Relaxed structures: Fm-3m Ca(111) on P-3m1 La2O2S(0001)

1 cell of Ca(111) on 1 of La2O2S(0001), with [01-1] along [11-20]; the film is strained by +2.9% and +2.9% in the plane and −0.8% along its normal. The learned potential PET-MAD placed the film on the substrate, for up to three pairs of terminations. DFT then relaxed up to 6 Å on each side of the interface, with the rest of the substrate held and the rest of the film rigid, and the same atoms of each slab alone.

The interface (Ca4La6O6S3), relaxed in r2SCAN+rVV10:
19
Lattice="4.0424 0 0 -2.0212 3.5008 0 0 0 44.8" pbc="T T F"
O -0.005 2.33 7.072
La 2.015 1.164 7.64
S 4.037 0.001 9.607
La -0.007 2.331 11.564
O 2.021 1.167 12.196
O 0 2.334 13.977
La 2.021 1.167 14.611
S 0 0 16.552
La 0 2.334 18.494
O 2.021 1.167 19.128
O 0 2.334 20.908
La 2.02 1.167 21.536
S 2.02 3.5 23.5
La -0.002 2.332 25.41
O 2.019 1.166 26.107
Ca 2.017 1.165 28.384
Ca -0.004 2.327 31.452
Ca 2.017 3.49 34.566
Ca 2.007 1.159 37.673

The strained slab of Fm-3m Ca(111) alone (Ca4), relaxed in r2SCAN+rVV10:
4
Lattice="4.0424 0 0 -2.0212 3.5008 0 0 0 22.4" pbc="T T F"
Ca 2.018 1.18 6.523
Ca 0.001 2.33 9.609
Ca 2.015 3.488 12.771
Ca 2.006 1.156 15.877
